Relaxed structures from a DFT study of WCl5 adsorbed on bare Si(100), with buckled dimers (p(2×2))

They can include metastable forms and reference structures, such as a clean host or a free molecule. Learned potentials proposed many of the starting structures, and made any amorphous part.

A slab (Cl5H16Si56W, net moment 1 μB), relaxed in r2SCAN+rVV10 with the first 32 atoms held:
78
Lattice="10.8715 0 0 0 10.8715 0 0 0 30" pbc="T T F"
H 0.814 0.797 5.007
H 6.227 0.815 5
H 1.92 1.904 5.007
H 7.338 1.927 5
H 3.515 3.532 5.007
H 8.969 3.509 5
H 4.622 4.638 5.007
H 10.08 4.62 5
H 6.25 6.233 5.007
H 0.791 6.251 5
H 7.356 7.339 5.007
H 1.903 7.362 5
H 3.533 8.945 5
H 8.951 8.968 5.007
H 4.644 10.056 5
H 10.057 10.074 5.007
Si 0 0 5.929
Si 5.436 0 5.929
Si 2.718 2.718 5.929
Si 8.154 2.718 5.929
Si 0 5.436 5.929
Si 5.436 5.436 5.929
Si 2.718 8.154 5.929
Si 8.154 8.154 5.929
Si 4.077 1.359 7.287
Si 9.513 1.359 7.287
Si 1.359 4.077 7.287
Si 6.795 4.077 7.287
Si 4.077 6.795 7.287
Si 9.513 6.795 7.287
Si 1.359 9.513 7.287
Si 6.795 9.513 7.287
Si 5.476 2.679 8.631
Si 8.146 5.43 8.641
Si 2.684 5.471 8.632
Si 5.408 8.161 8.639
Si 8.163 0.007 8.651
Si 10.841 2.751 8.652
Si 0.025 8.146 8.651
Si 2.739 10.85 8.652
Si 1.384 1.395 9.935
Si 4.115 4.111 9.859
Si 6.788 6.81 9.951
Si 9.546 9.525 9.977
Si 6.81 1.33 10.068
Si 9.457 4.078 10.066
Si 1.352 6.805 10.082
Si 4.051 9.461 10.072
Si 2.796 2.784 11.197
Si 5.409 5.435 11.249
Si 0.065 0.031 11.301
Si 8.17 8.15 11.289
Si 10.774 5.487 11.422
Si 5.495 10.76 11.408
Si 8.106 2.723 11.495
Si 2.721 8.109 11.534
Si 4.088 1.344 12.565
Si 1.375 4.085 12.57
Si 9.54 1.311 12.772
Si 6.679 4.162 12.756
Si 4.225 6.733 12.794
Si 9.425 6.879 12.797
Si 6.747 9.296 12.809
Si 1.242 9.493 12.81
Si 8.81 10.091 13.517
Si 0.596 2.236 13.75
Si 2.266 0.523 13.755
Si 4.951 3.027 13.925
Si 3.043 5.005 13.918
Si 7.518 6.031 13.882
Si 10.413 8.559 14.169
Si 5.817 7.682 14.298
W 3.242 3.275 15.737
Cl 3.037 0.705 15.789
Cl 0.68 2.996 15.783
Cl 5.689 2.831 16.031
Cl 2.707 5.707 16.003
Cl 3.081 3.114 18.072

A slab (Cl5H16Si56W, net moment 1 μB), relaxed in r2SCAN+rVV10 with the first 32 atoms held:
78
Lattice="10.8715 0 0 0 10.8715 0 0 0 30" pbc="T T F"
H 0.814 0.797 5.007
H 6.227 0.815 5
H 1.92 1.904 5.007
H 7.338 1.927 5
H 3.515 3.532 5.007
H 8.969 3.509 5
H 4.622 4.638 5.007
H 10.08 4.62 5
H 6.25 6.233 5.007
H 0.791 6.251 5
H 7.356 7.339 5.007
H 1.903 7.362 5
H 3.533 8.945 5
H 8.951 8.968 5.007
H 4.644 10.056 5
H 10.057 10.074 5.007
Si 0 0 5.929
Si 5.436 0 5.929
Si 2.718 2.718 5.929
Si 8.154 2.718 5.929
Si 0 5.436 5.929
Si 5.436 5.436 5.929
Si 2.718 8.154 5.929
Si 8.154 8.154 5.929
Si 4.077 1.359 7.287
Si 9.513 1.359 7.287
Si 1.359 4.077 7.287
Si 6.795 4.077 7.287
Si 4.077 6.795 7.287
Si 9.513 6.795 7.287
Si 1.359 9.513 7.287
Si 6.795 9.513 7.287
Si 8.147 0.017 8.641
Si 5.462 2.682 8.648
Si 10.836 2.744 8.64
Si 2.701 5.445 8.637
Si 8.163 5.435 8.645
Si 5.402 8.196 8.637
Si 2.738 10.853 8.649
Si 0.039 8.116 8.652
Si 1.343 1.364 9.915
Si 4.061 4.056 9.917
Si 6.779 6.828 9.917
Si 9.537 9.515 9.918
Si 6.812 1.344 10.082
Si 9.497 4.087 10.07
Si 1.377 6.762 10.095
Si 4.084 9.527 10.097
Si 5.418 5.437 11.214
Si 8.135 8.206 11.237
Si 2.704 2.699 11.253
Si 0.045 10.841 11.26
Si 5.461 0.006 11.508
Si 8.138 2.746 11.471
Si 0 5.398 11.491
Si 2.752 8.119 11.48
Si 9.602 1.309 12.68
Si 4.072 1.496 12.718
Si 6.63 4.095 12.729
Si 9.452 6.874 12.683
Si 1.347 9.548 12.728
Si 1.347 3.92 12.807
Si 4.233 6.78 12.767
Si 6.833 9.404 12.795
Si 3.442 4.703 13.501
Si 7.39 6.159 13.488
Si 2.359 0.436 13.905
Si 10.398 8.638 13.911
Si 8.693 10.357 13.932
Si 0.584 2.059 14.072
Si 5.008 3.137 14.166
Si 5.862 7.743 14.221
Cl 8.901 3.678 14.995
W 9.357 1.397 15.332
Cl 3.097 10.692 15.742
Cl 0.045 7.922 15.782
Cl 10.711 0.321 16.769
Cl 7.591 1.355 16.805

A slab (Cl5H16Si56W, net moment 1 μB), relaxed in r2SCAN+rVV10 with the first 32 atoms held:
78
Lattice="10.8715 0 0 0 10.8715 0 0 0 30" pbc="T T F"
H 0.814 0.797 5.007
H 6.227 0.815 5
H 1.92 1.904 5.007
H 7.338 1.927 5
H 3.515 3.532 5.007
H 8.969 3.509 5
H 4.622 4.638 5.007
H 10.08 4.62 5
H 6.25 6.233 5.007
H 0.791 6.251 5
H 7.356 7.339 5.007
H 1.903 7.362 5
H 3.533 8.945 5
H 8.951 8.968 5.007
H 4.644 10.056 5
H 10.057 10.074 5.007
Si 0 0 5.929
Si 5.436 0 5.929
Si 2.718 2.718 5.929
Si 8.154 2.718 5.929
Si 0 5.436 5.929
Si 5.436 5.436 5.929
Si 2.718 8.154 5.929
Si 8.154 8.154 5.929
Si 4.077 1.359 7.287
Si 9.513 1.359 7.287
Si 1.359 4.077 7.287
Si 6.795 4.077 7.287
Si 4.077 6.795 7.287
Si 9.513 6.795 7.287
Si 1.359 9.513 7.287
Si 6.795 9.513 7.287
Si 8.132 0.019 8.631
Si 10.836 2.776 8.645
Si 2.696 5.439 8.645
Si 8.166 5.438 8.646
Si 0.038 8.099 8.645
Si 2.744 10.853 8.633
Si 5.445 2.694 8.65
Si 5.431 8.169 8.655
Si 1.367 1.389 9.882
Si 4.069 4.078 9.949
Si 9.501 9.478 9.878
Si 6.806 6.794 9.972
Si 6.797 1.358 10.067
Si 9.512 4.142 10.094
Si 1.359 6.74 10.105
Si 4.076 9.508 10.065
Si 10.867 10.868 11.116
Si 2.684 2.722 11.274
Si 5.419 5.44 11.278
Si 8.186 8.168 11.293
Si 8.118 2.792 11.427
Si 2.771 8.075 11.44
Si 5.464 10.84 11.463
Si 10.853 5.449 11.606
Si 9.581 1.334 12.542
Si 1.285 9.527 12.536
Si 4.075 1.445 12.689
Si 6.756 4.202 12.765
Si 4.222 6.765 12.793
Si 6.745 9.309 12.755
Si 1.392 3.937 12.857
Si 9.438 6.943 12.887
Si 8.629 10.417 13.643
Si 2.188 0.454 13.656
Si 4.95 3.24 13.942
Si 7.513 6.102 13.944
Si 0.414 2.019 14.013
Si 3.226 4.946 13.96
Si 10.445 8.874 14.01
Si 5.8 7.763 14.3
W 10.833 0.001 15.581
Cl 8.376 0.249 15.731
Cl 2.447 10.636 15.724
Cl 5.41 2.655 15.879
Cl 2.751 5.424 15.921
Cl 10.855 10.797 17.833
